Relaxed structures: Pnma LaAsTe(001) on P-3m1 La2O2Se(01-11)

2 cells of LaAsTe(001) on 2 of La2O2Se(01-11), with [010] along [2-1-10]; the film is strained by +1.0% and −2.6% in the plane and +0.5% along its normal. The learned potential PET-MAD placed the film on the substrate, for up to three pairs of terminations. DFT then relaxed up to 6 Å on each side of the interface, with the rest of the substrate held and the rest of the film rigid, and the same atoms of each slab alone.

The interface (20 As, 44 La, 24 O, 12 Se and 20 Te atoms), relaxed in r2SCAN+rVV10:
120
Lattice="4.074 0 0 0 15.9508 0 0 0 57.6" pbc="T T F"
O 4.071 3.3 7.068
O 2.034 11.276 7.068
La 2.031 2.239 7.592
Se 2.035 7.755 7.553
La 4.068 10.214 7.592
Se 4.072 15.73 7.553
La 4.072 5.404 7.978
La 2.035 13.379 7.978
O 2.037 4.385 8.746
O 4.074 12.36 8.746
O 2.035 1.717 9.936
O 4.072 9.692 9.936
La 4.07 0.635 10.689
La 2.033 8.611 10.689
Se 4.072 6.25 10.883
Se 2.035 14.226 10.883
La 2.036 3.863 11.05
La 4.073 11.839 11.05
O 0 2.789 11.774
O 2.037 10.765 11.774
O 0 0.161 13.1
O 2.037 8.137 13.1
La 0 7.051 13.876
La 2.037 15.027 13.876
Se 2.037 4.683 14.019
Se 0 12.658 14.019
La 0 2.314 14.162
La 2.037 10.289 14.162
O 2.037 1.228 14.938
O 0 9.204 14.938
O 0 6.576 16.265
O 2.037 14.551 16.265
La 2.037 5.49 17.04
La 0 13.466 17.04
Se 0 3.122 17.183
Se 2.037 11.097 17.183
La 2.037 0.753 17.326
La 0 8.728 17.326
O 2.037 7.643 18.102
O 0 15.618 18.102
O 2.039 5.055 19.427
O 0.002 13.015 19.426
La 0.002 3.961 20.168
La 2.039 11.933 20.187
Se 2.039 1.563 20.3
Se 0.002 9.532 20.368
La 2.039 7.181 20.508
La 0.002 15.151 20.509
O 0.002 6.177 21.274
O 2.039 14.128 21.268
O 0.003 3.387 22.417
O 2.041 11.368 22.45
La 2.04 2.479 23.196
La 0.004 10.53 23.291
La 0.003 5.595 23.633
Se 0.003 0.122 23.747
O 2.04 4.698 23.705
O 0.004 12.709 23.738
La 2.041 13.616 23.653
Se 2.043 8.059 24.101
Te 2.049 11.085 26.261
Te 2.054 2.926 26.449
La 0.012 8.57 26.507
La 0.016 0.557 26.686
As 0.014 5.587 27.405
As 0.016 13.485 27.448
As 2.051 6.945 28.34
As 2.053 14.842 28.407
La 2.052 4.075 29.533
La 2.053 12.014 29.542
Te 0.015 9.525 29.589
Te 0.015 1.624 29.708
La 2.053 0.029 31.575
Te 0.015 5.498 31.6
La 2.053 8.005 31.575
Te 0.015 13.474 31.6
As 2.052 2.889 32.748
As 2.052 10.864 32.748
As 0.019 1.612 33.605
As 0.019 9.587 33.605
La 0.015 4.466 34.789
Te 2.049 6.972 34.76
La 0.015 12.441 34.789
Te 2.049 14.948 34.76
La 0.013 0.477 36.777
Te 2.05 2.983 36.809
La 0.013 8.453 36.777
Te 2.05 10.958 36.809
As 0.015 5.598 37.961
As 0.015 13.574 37.961
As 2.048 6.874 38.82
As 2.048 14.85 38.82
Te 0.017 1.508 39.965
La 2.052 4.015 39.993
Te 0.017 9.483 39.965
La 2.052 11.991 39.993
La 2.053 0.029 41.991
Te 0.015 5.498 42.016
La 2.053 8.005 41.991
Te 0.015 13.474 42.016
As 2.052 2.889 43.164
As 2.052 10.864 43.164
As 0.019 1.612 44.021
As 0.019 9.587 44.021
La 0.015 4.466 45.205
Te 2.049 6.972 45.176
La 0.015 12.441 45.205
Te 2.049 14.948 45.176
Te 2.051 2.848 47.057
Te 2.051 10.824 47.057
La 0.012 0.404 47.303
La 0.012 8.38 47.303
As 0.015 5.562 48.422
As 0.015 13.538 48.422
As 2.046 6.822 49.367
As 2.046 14.798 49.367
La 2.053 3.783 50.009
La 2.053 11.759 50.009
Te 0.011 1.555 50.583
Te 0.011 9.53 50.583

The strained slab of Pnma LaAsTe(001) alone (20 As, 20 La and 20 Te atoms), relaxed in r2SCAN+rVV10:
60
Lattice="4.074 0 0 0 15.9508 0 0 0 38.4" pbc="T T F"
Te 2.057 3.02 7.076
Te 2.057 10.995 7.076
La 0.02 0.739 7.538
La 0.019 8.715 7.538
As 0.019 5.643 8.226
As 0.019 13.618 8.226
As 2.056 6.969 9.211
As 2.056 14.944 9.21
La 2.057 4.108 10.305
La 2.057 12.083 10.305
Te 0.02 1.653 10.504
Te 0.02 9.628 10.504
La 2.057 0.042 12.391
Te 0.02 5.511 12.416
La 2.057 8.018 12.391
Te 0.02 13.487 12.416
As 2.056 2.902 13.565
As 2.056 10.877 13.565
As 0.024 1.625 14.421
As 0.024 9.6 14.421
La 0.019 4.479 15.606
Te 2.053 6.985 15.576
La 0.019 12.454 15.606
Te 2.053 14.961 15.576
La 0.017 0.49 17.594
Te 2.055 2.996 17.626
La 0.017 8.466 17.594
Te 2.055 10.971 17.626
As 0.02 5.612 18.778
As 0.02 13.587 18.778
As 2.053 6.887 19.637
As 2.053 14.863 19.637
Te 0.021 1.52 20.781
La 2.056 4.028 20.81
Te 0.021 9.496 20.781
La 2.056 12.004 20.81
La 2.057 0.042 22.807
Te 0.02 5.511 22.832
La 2.057 8.018 22.807
Te 0.02 13.487 22.832
As 2.056 2.902 23.981
As 2.056 10.877 23.981
As 0.024 1.625 24.837
As 0.024 9.6 24.837
La 0.019 4.479 26.022
Te 2.053 6.985 25.992
La 0.019 12.454 26.022
Te 2.053 14.961 25.992
Te 2.055 2.861 27.874
Te 2.055 10.837 27.874
La 0.017 0.417 28.12
La 0.017 8.393 28.12
As 0.019 5.576 29.239
As 0.019 13.551 29.239
As 2.051 6.835 30.183
As 2.051 14.811 30.183
La 2.057 3.796 30.826
La 2.057 11.772 30.826
Te 0.015 1.568 31.399
Te 0.015 9.543 31.399
